Relaxed structures: Fm-3m HfN(100) on Pm-3m Ti3AlC(100)

8 cells of HfN(100) on 5 of Ti3AlC(100), with [010] along [012]; the film is strained by +3.1% and +3.1% in the plane and −0.8% along its normal. The learned potential PET-MAD placed the film on the substrate, for up to three pairs of terminations. DFT then relaxed up to 6 Å on each side of the interface, with the rest of the substrate held and the rest of the film rigid, and the same atoms of each slab alone.

The interface (15 Al, 15 C, 48 Hf, 48 N and 45 Ti atoms), relaxed in r2SCAN+rVV10:
171
Lattice="4.163 8.326 0 -8.326 4.163 0 0 0 38.4" pbc="T T F"
Ti -2.082 2.083 7.263
Al -8.323 4.165 7.346
Al -4.16 4.165 7.346
Al 0.003 4.165 7.346
Ti -6.245 6.246 7.263
Ti -2.082 6.246 7.263
Ti 2.081 6.246 7.263
Al -4.16 8.328 7.346
Al 0.003 8.328 7.346
Ti -2.082 10.409 7.263
Ti -4.163 2.081 9.286
C -2.081 2.081 9.277
Ti 0 2.081 9.286
Ti -6.241 4.162 9.288
Ti -2.078 4.162 9.288
C -6.244 6.244 9.277
Ti -4.163 6.244 9.286
C -2.081 6.244 9.277
Ti 0 6.244 9.286
C 2.082 6.244 9.277
Ti -6.241 8.325 9.288
Ti -2.078 8.325 9.288
Ti 2.085 8.325 9.288
Ti -4.163 10.407 9.286
C -2.081 10.407 9.277
Al 0.001 0.003 11.36
Ti -2.079 2.082 11.353
Al -4.162 4.166 11.36
Al 0.001 4.166 11.36
Ti -6.241 6.245 11.353
Ti -2.079 6.245 11.353
Ti 2.084 6.245 11.353
Al -4.162 8.329 11.36
Al 0.001 8.329 11.36
Ti -2.079 10.408 11.353
Ti 1.979 4.159 13.308
Ti -4.17 6.309 13.322
Ti 0.013 1.968 13.359
Ti -6.14 4.181 13.373
Ti -2.045 4.177 13.442
C -6.242 6.25 13.436
C -2.064 2.076 13.454
C 2.059 6.241 13.479
C -2.098 6.278 13.489
Ti -0.039 6.286 13.503
Ti 2.031 8.305 13.503
Ti -2.044 8.373 13.48
Ti -4.164 10.434 13.461
C -2.066 10.434 13.473
Ti 0.031 10.384 13.469
Al -4.353 8.342 15.141
Al 0.054 4.005 15.236
Al -8.272 4.142 15.314
Al -4.024 4.223 15.277
Ti -6.191 6.208 15.543
Ti -1.777 1.973 15.583
Ti 1.866 5.931 15.605
Ti -2.515 6.534 15.624
Ti -1.849 10.824 15.609
Al 0.033 8.358 15.706
Ti -4.153 10.311 16.836
Ti -1.913 4.328 16.913
C -1.12 1.327 17.648
C -5.38 2.996 17.685
C -6.228 6.177 17.692
C -2.943 6.994 17.709
Ti -3.334 2.193 17.85
Ti 0.162 2.937 17.833
Ti 2.073 7.758 17.773
Ti -4.992 7.94 17.814
Ti -7.191 4.258 17.872
Ti -4.319 5.112 17.892
C 2.46 5.697 17.856
Ti -0.901 6.466 17.89
Ti -2.015 9.149 17.881
Hf 1.144 5.254 19.681
Hf -4.266 10.357 19.704
Hf -1.991 4.171 19.837
Hf -1.028 1.075 19.852
Hf -5.249 3.075 19.879
N 0.074 3.118 19.941
Hf -6.212 6.242 19.923
Hf -3.049 7.219 19.893
N -3.134 2.128 19.962
N -7.29 4.152 19.956
N -4.152 5.147 19.977
N -0.963 6.255 19.977
N 2.114 7.414 19.969
N -5.114 8.204 19.969
Hf 0.051 8.325 19.957
N -2.089 9.328 19.973
N 1.094 5.209 22.041
N -4.144 10.4 22.048
Hf 0.026 3.164 22.15
N -2.039 4.16 22.091
Hf -0.978 6.193 22.149
Hf 2.144 7.244 22.14
N -1.02 1.054 22.151
Hf -3.104 2.127 22.153
N -5.195 3.107 22.15
Hf -7.272 4.084 22.153
Hf -4.104 5.149 22.164
N -6.213 6.226 22.171
N -3.081 7.255 22.164
N 0.033 8.316 22.155
Hf -5.172 8.373 22.159
Hf -2.108 9.391 22.153
Hf -0.998 1.045 24.389
N -3.09 2.062 24.392
Hf -5.189 3.115 24.39
N 0.042 3.099 24.382
Hf -2.03 4.147 24.38
N -7.258 4.176 24.384
N -4.149 5.21 24.387
Hf 1.093 5.181 24.381
Hf -6.226 6.269 24.389
N -1.01 6.253 24.391
Hf -3.104 7.279 24.393
N 2.105 7.306 24.383
N -5.166 8.287 24.384
Hf 0.04 8.315 24.385
N -2.043 9.345 24.392
Hf -4.16 10.382 24.383
N -1.012 1.034 26.605
Hf -3.093 2.075 26.605
N -5.175 3.116 26.605
Hf 0.029 3.116 26.605
Hf -7.256 4.156 26.605
N -2.052 4.156 26.605
Hf -4.134 5.197 26.605
N 1.07 5.197 26.605
N -6.215 6.238 26.605
Hf -1.012 6.238 26.605
N -3.093 7.279 26.605
Hf 2.111 7.279 26.605
Hf -5.175 8.319 26.605
N 0.029 8.319 26.605
Hf -2.053 9.36 26.605
N -4.134 10.401 26.605
Hf -1.008 1.034 28.838
Hf -5.171 3.116 28.838
Hf -2.049 4.156 28.838
Hf 1.073 5.197 28.838
Hf -6.212 6.238 28.838
Hf -3.09 7.279 28.838
Hf 0.032 8.319 28.838
Hf -4.131 10.401 28.838
N -3.09 2.075 28.865
N 0.033 3.116 28.865
N -7.253 4.157 28.865
N -4.131 5.198 28.865
N -1.008 6.238 28.865
N 2.114 7.279 28.865
N -5.171 8.32 28.865
N -2.049 9.36 28.865
Hf -3.088 2.075 30.972
Hf 0.034 3.116 30.972
Hf -7.251 4.156 30.972
Hf -4.128 5.197 30.972
Hf -1.006 6.238 30.972
Hf 2.116 7.279 30.972
Hf -5.169 8.319 30.972
Hf -2.047 9.36 30.972
N -1.005 1.035 31.147
N -5.168 3.117 31.147
N -2.046 4.157 31.147
N 1.077 5.198 31.147
N -6.208 6.239 31.147
N -3.086 7.28 31.147
N 0.036 8.32 31.147
N -4.127 10.402 31.147

The strained slab of Fm-3m HfN(100) alone (48 Hf and 48 N atoms), relaxed in r2SCAN+rVV10:
96
Lattice="4.163 8.326 0 -8.326 4.163 0 0 0 25.6" pbc="T T F"
N -3.088 2.084 7.2
N 0.035 3.125 7.2
N -7.251 4.167 7.2
N -4.129 5.207 7.2
N -1.006 6.248 7.2
N 2.115 7.289 7.2
N -5.169 8.328 7.2
N -2.047 9.369 7.2
Hf -1.006 1.044 7.362
Hf -5.17 3.125 7.362
Hf -2.048 4.166 7.361
Hf 1.074 5.206 7.361
Hf -6.21 6.247 7.362
Hf -3.088 7.288 7.362
Hf 0.034 8.329 7.362
Hf -4.129 10.41 7.361
N -1.007 1.044 9.427
N -5.17 3.125 9.427
N -2.048 4.166 9.427
N 1.074 5.207 9.427
N -6.211 6.248 9.428
N -3.089 7.288 9.428
N 0.033 8.329 9.427
N -4.13 10.411 9.427
Hf -3.089 2.086 9.518
Hf 0.033 3.127 9.518
Hf -7.252 4.165 9.518
Hf -4.129 5.206 9.518
Hf -1.007 6.246 9.518
Hf 2.115 7.287 9.518
Hf -5.171 8.331 9.518
Hf -2.049 9.371 9.518
Hf -1.008 1.044 11.656
N -3.09 2.085 11.743
Hf -5.171 3.126 11.656
N 0.033 3.126 11.743
N -7.253 4.167 11.743
Hf -2.05 4.167 11.656
N -4.131 5.207 11.743
Hf 1.073 5.207 11.656
Hf -6.212 6.248 11.656
N -1.008 6.248 11.743
Hf -3.09 7.289 11.656
N 2.114 7.289 11.743
N -5.171 8.329 11.743
Hf 0.032 8.33 11.656
N -2.049 9.37 11.743
Hf -4.13 10.411 11.656
N -1.008 1.044 13.913
Hf -3.09 2.085 13.913
N -5.171 3.126 13.913
Hf 0.032 3.126 13.913
Hf -7.253 4.167 13.913
N -2.049 4.167 13.913
Hf -4.131 5.207 13.913
N 1.073 5.207 13.913
N -6.212 6.248 13.913
Hf -1.008 6.248 13.913
N -3.09 7.289 13.913
Hf 2.114 7.289 13.913
Hf -5.171 8.33 13.913
N 0.032 8.33 13.913
Hf -2.049 9.37 13.913
N -4.13 10.411 13.913
Hf -1.005 1.044 16.145
Hf -5.168 3.126 16.145
Hf -2.046 4.167 16.145
Hf 1.077 5.207 16.145
Hf -6.209 6.248 16.145
Hf -3.086 7.289 16.145
Hf 0.036 8.329 16.145
Hf -4.127 10.411 16.145
N -3.086 2.085 16.173
N 0.036 3.126 16.173
N -7.249 4.167 16.173
N -4.127 5.208 16.173
N -1.005 6.248 16.173
N 2.117 7.289 16.173
N -5.168 8.33 16.173
N -2.046 9.371 16.173
Hf -3.084 2.085 18.28
Hf 0.038 3.126 18.28
Hf -7.247 4.167 18.28
Hf -4.125 5.207 18.28
Hf -1.003 6.248 18.28
Hf 2.119 7.289 18.28
Hf -5.166 8.33 18.28
Hf -2.044 9.37 18.28
N -1.001 1.045 18.455
N -5.164 3.127 18.455
N -2.042 4.168 18.455
N 1.08 5.208 18.455
N -6.205 6.249 18.455
N -3.083 7.29 18.455
N 0.039 8.331 18.455
N -4.123 10.412 18.455

The interface (15 Al, 15 C, 48 Hf, 48 N and 45 Ti atoms), relaxed in r2SCAN+rVV10:
171
Lattice="4.163 8.326 0 -8.326 4.163 0 0 0 38.4" pbc="T T F"
C -2.082 2.08 7.186
C -6.245 6.243 7.186
C -2.082 6.243 7.186
C 2.081 6.243 7.186
C -2.082 10.406 7.186
Ti -4.163 2.081 7.473
Ti 0 2.081 7.473
Ti -6.246 4.161 7.473
Ti -2.083 4.161 7.473
Ti 2.08 4.161 7.473
Ti -4.163 6.244 7.473
Ti -0.001 6.244 7.473
Ti -2.083 8.324 7.473
Ti 2.08 8.324 7.473
Ti -4.163 10.407 7.473
Al -0.002 0.001 9.373
Ti -2.083 2.081 9.402
Al -4.164 4.164 9.373
Al -0.001 4.164 9.373
Ti -6.246 6.244 9.402
Ti -2.083 6.244 9.402
Ti 2.08 6.244 9.402
Al -4.164 8.327 9.373
Al -0.001 8.327 9.373
Ti -2.083 10.407 9.402
C -2.085 2.08 11.458
Ti -0.004 2.078 11.468
Ti -6.243 4.162 11.47
Ti -2.08 4.162 11.47
C -6.248 6.243 11.458
Ti -4.167 6.241 11.468
C -2.085 6.243 11.458
Ti -0.004 6.241 11.468
C 2.078 6.243 11.458
Ti -6.243 8.325 11.47
Ti -2.08 8.325 11.47
Ti 2.083 8.325 11.47
Ti -4.167 10.404 11.468
C -2.085 10.406 11.458
Ti -0.004 10.404 11.468
Al -0.005 0.005 13.537
Al 0.028 4.148 13.531
Al -4.166 4.151 13.499
Ti -6.306 6.208 13.546
Ti -2.087 6.162 13.534
Al -4.195 8.316 13.514
Al 0.001 8.329 13.503
Ti -2.159 10.476 13.543
Ti -1.993 2.111 13.553
Ti 2.136 6.229 13.564
Ti -4.172 2.129 15.448
Ti -2.155 8.317 15.403
Ti -4.141 6.149 15.53
Ti 0.014 6.238 15.483
Ti 2.081 8.341 15.532
Ti -1.972 4.134 15.647
C -6.237 6.246 15.616
C -2.072 6.223 15.637
C -2.09 10.402 15.642
C -2.055 2.066 15.666
Ti -6.278 4.151 15.693
Ti 2.073 4.159 15.664
C 2.082 6.239 15.711
Ti -4.179 10.51 15.719
Ti 0.022 1.992 15.817
Al -0.15 8.353 17.125
Al -4.147 8.311 17.349
Al -4.106 4.105 17.389
Al 0.011 4.085 17.586
Ti -2.68 1.945 17.725
Ti -5.667 6.19 17.662
Ti -1.828 6.408 17.741
Ti -2.11 9.979 17.743
Ti 1.828 6.834 17.787
Al -8.063 4.195 17.857
Hf -5.643 3.466 19.883
Hf -2.437 4.259 19.863
N -1.568 6.426 19.942
Hf -0.362 8.497 19.875
N -2.374 9.629 19.945
Hf -4.555 10.476 19.925
N -3.387 2.15 19.988
N -7.707 4.349 20.024
Hf 0.626 5.364 20.047
N -4.772 5.538 19.99
N 1.677 7.336 20.015
Hf -3.67 7.444 19.975
Hf -1.417 1.087 20.053
N -0.469 3.276 20.103
Hf -6.832 6.52 20.118
N -5.705 8.501 20.152
N -5.597 3.3 22.126
N -2.567 4.352 22.106
Hf -2.488 9.575 22.136
N -1.487 1.171 22.216
Hf -3.545 2.284 22.162
Hf -4.583 5.355 22.19
N 0.595 5.386 22.223
N -6.689 6.419 22.243
Hf -1.54 6.402 22.161
Hf 1.655 7.413 22.2
N -3.57 7.457 22.185
N -0.418 8.487 22.176
N -4.604 10.571 22.159
Hf -0.522 3.335 22.296
Hf -7.711 4.255 22.266
Hf -5.59 8.538 22.289
Hf -1.448 1.216 24.439
N -3.576 2.233 24.433
Hf -5.679 3.294 24.43
Hf -2.49 4.317 24.43
N -4.613 5.378 24.442
Hf 0.557 5.35 24.447
Hf -6.731 6.414 24.448
N -1.486 6.436 24.429
Hf -3.55 7.476 24.439
N 1.627 7.456 24.448
Hf -0.47 8.506 24.442
N -2.497 9.528 24.423
Hf -4.553 10.571 24.445
N -0.43 3.272 24.493
N -7.732 4.349 24.466
N -5.664 8.486 24.492
N -1.483 1.208 26.662
Hf -3.564 2.248 26.662
N -5.646 3.289 26.662
Hf -0.442 3.289 26.662
Hf -7.727 4.33 26.662
N -2.524 4.33 26.662
Hf -4.605 5.37 26.662
N 0.599 5.37 26.662
N -6.687 6.411 26.662
Hf -1.483 6.411 26.662
N -3.564 7.452 26.662
Hf 1.639 7.452 26.662
Hf -5.646 8.493 26.662
N -0.442 8.493 26.662
Hf -2.524 9.533 26.662
N -4.605 10.574 26.662
Hf -1.48 1.207 28.894
N -3.561 2.248 28.921
Hf -5.642 3.289 28.894
N -0.439 3.289 28.921
N -7.724 4.33 28.921
Hf -2.52 4.33 28.894
N -4.602 5.371 28.921
Hf 0.602 5.37 28.894
Hf -6.683 6.411 28.894
N -1.479 6.412 28.921
Hf -3.561 7.452 28.894
N 1.643 7.452 28.921
N -5.642 8.493 28.921
Hf -0.439 8.493 28.894
N -2.52 9.534 28.921
Hf -4.602 10.574 28.894
Hf -3.559 2.248 31.029
Hf -0.437 3.289 31.029
Hf -7.722 4.33 31.029
Hf -4.6 5.37 31.029
Hf -1.477 6.411 31.029
Hf 1.645 7.452 31.029
Hf -5.64 8.493 31.029
Hf -2.518 9.533 31.029
N -1.476 1.208 31.204
N -5.639 3.29 31.204
N -2.517 4.331 31.204
N 0.606 5.372 31.204
N -6.68 6.412 31.204
N -3.557 7.453 31.204
N -0.435 8.494 31.204
N -4.598 10.575 31.204
